Relaxed crystal structures

Cs2RbScBr6 (Fm-3m), relaxed in r2SCAN+rVV10:
{"group": "Fm-3m", "cell": {"a": 11.592}, "sites": [["Cs", "8c", 0.25, 0.25, 0.25], ["Rb", "4a", 0, 0, 0], ["Sc", "4b", 0.5, 0.5, 0.5], ["Br", "24e", 0.2731, 0, 0]]}

Cs3ScBr6 (Fm-3m), relaxed in r2SCAN+rVV10:
{"group": "Fm-3m", "cell": {"a": 11.886}, "sites": [["Cs", "8c", 0.25, 0.25, 0.25], ["Cs", "4a", 0, 0, 0], ["Sc", "4b", 0.5, 0.5, 0.5], ["Br", "24e", 0.2787, 0, 0]]}

Cs2LiScBr6 (Fm-3m), relaxed in r2SCAN+rVV10:
{"group": "Fm-3m", "cell": {"a": 10.744}, "sites": [["Cs", "8c", 0.25, 0.25, 0.25], ["Li", "4a", 0, 0, 0], ["Sc", "4b", 0.5, 0.5, 0.5], ["Br", "24e", 0.2538, 0, 0]]}

Cs2TlScBr6 (Fm-3m), relaxed in r2SCAN+rVV10:
{"group": "Fm-3m", "cell": {"a": 11.477}, "sites": [["Cs", "8c", 0.25, 0.25, 0.25], ["Tl", "4a", 0, 0, 0], ["Sc", "4b", 0.5, 0.5, 0.5], ["Br", "24e", 0.2705, 0, 0]]}

K2LiScBr6 (Fm-3m), relaxed in r2SCAN+rVV10:
{"group": "Fm-3m", "cell": {"a": 10.553}, "sites": [["K", "8c", 0.25, 0.25, 0.25], ["Li", "4a", 0, 0, 0], ["Sc", "4b", 0.5, 0.5, 0.5], ["Br", "24e", 0.2514, 0, 0]]}

Na3ScBr6 (Fm-3m), relaxed in r2SCAN+rVV10:
{"group": "Fm-3m", "cell": {"a": 10.78}, "sites": [["Na", "8c", 0.25, 0.25, 0.25], ["Na", "4a", 0, 0, 0], ["Sc", "4b", 0.5, 0.5, 0.5], ["Br", "24e", 0.2574, 0, 0]]}

Cs2ScIBr6 (Fm-3m), no spin, relaxed in r2SCAN+rVV10:
{"group": "Fm-3m", "cell": {"a": 11.644}, "sites": [["Cs", "8c", 0.25, 0.25, 0.25], ["I", "4a", 0, 0, 0], ["Sc", "4b", 0.5, 0.5, 0.5], ["Br", "24e", 0.2747, 0, 0]]}

Rb3ScBr6 (Fm-3m), relaxed in r2SCAN+rVV10:
{"group": "Fm-3m", "cell": {"a": 11.549}, "sites": [["Rb", "8c", 0.25, 0.25, 0.25], ["Rb", "4a", 0, 0, 0], ["Sc", "4b", 0.5, 0.5, 0.5], ["Br", "24e", 0.2726, 0, 0]]}

Cs2RbScBr6 (Fm-3m), relaxed in r2SCAN:
{"group": "Fm-3m", "cell": {"a": 11.729}, "sites": [["Cs", "8c", 0.25, 0.25, 0.25], ["Rb", "4a", 0, 0, 0], ["Sc", "4b", 0.5, 0.5, 0.5], ["Br", "24e", 0.2745, 0, 0]]}
